Relaxed surfaces of CrP (Pnma)

Miller indices refer to the conventional cell with roughly a = 5.3 Å, b = 3.0 Å, c = 5.9 Å. A slab's termination, or an adsorbate's site, needn't be the most stable one. Unless it was free, the lattice is the bulk crystal's, which may come from another functional.

A (101) slab (8 Cr and 8 P atoms), relaxed in RPBE:
16
Lattice="3.0841 0 0 0 8.0274 0 0 0 21.3178" pbc="T T F"
P 0.771 7.056 7.185
P 0.771 2.552 7.627
Cr 2.313 0.683 7.886
Cr 0.771 4.833 8.028
Cr 2.313 3.126 9.337
Cr 0.771 7.228 9.492
P 2.313 5.409 9.609
P 2.313 0.824 10.171
P 0.771 2.758 11.147
P 0.771 6.201 11.709
Cr 2.313 4.381 11.826
Cr 0.771 0.455 11.981
Cr 2.313 6.776 13.29
Cr 0.771 2.899 13.432
P 2.313 1.03 13.691
P 2.313 4.553 14.133

A (101) slab with C added as an adsorbate (1 C, 16 Cr and 16 P atoms), relaxed in RPBE with the first 16 atoms held:
33
Lattice="6.1682 0 0 0 8.0274 0 0 0 21.3178" pbc="T T F"
P 0.771 7.056 5.935
P 3.855 7.056 5.935
P 0.771 2.552 6.377
P 3.855 2.552 6.377
Cr 2.313 0.683 6.636
Cr 5.397 0.683 6.636
Cr 0.771 4.833 6.778
Cr 3.855 4.833 6.778
Cr 2.313 3.126 8.087
Cr 5.397 3.126 8.087
Cr 0.771 7.228 8.242
Cr 3.855 7.228 8.242
P 2.313 5.409 8.359
P 5.397 5.409 8.359
P 2.313 0.824 8.921
P 5.397 0.824 8.921
P 3.855 2.748 9.89
P 0.771 2.773 9.901
P 0.771 6.209 10.429
P 3.855 6.197 10.492
Cr 2.329 4.391 10.58
Cr 5.381 4.391 10.58
Cr 3.855 0.432 10.724
Cr 0.771 0.499 10.67
Cr 0.771 2.849 12.201
Cr 3.855 2.836 12.175
Cr 2.164 6.728 12.222
Cr 5.546 6.728 12.222
P 2.321 1.013 12.393
P 5.389 1.013 12.393
P 2.345 4.455 12.876
P 5.365 4.455 12.876
C 0.771 6.821 13.343

A (101) slab with C added as an adsorbate (1 C, 16 Cr and 16 P atoms), relaxed in RPBE with the first 16 atoms held:
33
Lattice="6.1682 0 0 0 8.0274 0 0 0 21.3178" pbc="T T F"
P 0.771 7.056 5.935
P 3.855 7.056 5.935
P 0.771 2.552 6.377
P 3.855 2.552 6.377
Cr 2.313 0.683 6.636
Cr 5.397 0.683 6.636
Cr 0.771 4.833 6.778
Cr 3.855 4.833 6.778
Cr 2.313 3.126 8.087
Cr 5.397 3.126 8.087
Cr 0.771 7.228 8.242
Cr 3.855 7.228 8.242
P 2.313 5.409 8.359
P 5.397 5.409 8.359
P 2.313 0.824 8.921
P 5.397 0.824 8.921
P 0.771 2.767 9.884
P 3.856 2.755 9.913
P 0.771 6.185 10.377
P 3.854 6.202 10.448
Cr 2.312 4.388 10.578
Cr 5.399 4.388 10.577
Cr 0.772 0.49 10.682
Cr 3.854 0.431 10.778
Cr 2.219 6.714 12.095
Cr 5.49 6.715 12.093
Cr 0.775 2.933 12.165
Cr 3.854 2.912 12.213
P 2.288 1.052 12.426
P 5.423 1.054 12.421
C 0.769 7.884 12.664
P 2.322 4.521 12.904
P 5.39 4.52 12.902

A (101) slab with O added as an adsorbate (16 Cr, 1 O and 16 P atoms), relaxed in RPBE with the first 16 atoms held:
33
Lattice="6.1682 0 0 0 8.0274 0 0 0 21.3178" pbc="T T F"
P 0.771 7.056 5.935
P 3.855 7.056 5.935
P 0.771 2.552 6.377
P 3.855 2.552 6.377
Cr 2.313 0.683 6.636
Cr 5.397 0.683 6.636
Cr 0.771 4.833 6.778
Cr 3.855 4.833 6.778
Cr 2.313 3.126 8.087
Cr 5.397 3.126 8.087
Cr 0.771 7.228 8.242
Cr 3.855 7.228 8.242
P 2.313 5.409 8.359
P 5.397 5.409 8.359
P 2.313 0.824 8.921
P 5.397 0.824 8.921
P 0.771 2.776 9.899
P 3.855 2.758 9.883
P 0.771 6.207 10.414
P 3.855 6.209 10.54
Cr 2.32 4.405 10.594
Cr 5.39 4.405 10.594
Cr 3.855 0.428 10.708
Cr 0.771 0.481 10.673
Cr 3.855 2.802 12.157
Cr 0.771 2.857 12.19
P 2.317 1.002 12.35
P 5.393 1.002 12.35
Cr 2.066 6.717 12.256
Cr 5.644 6.717 12.256
P 2.388 4.405 12.9
P 5.322 4.405 12.9
O 0.771 6.754 13.487
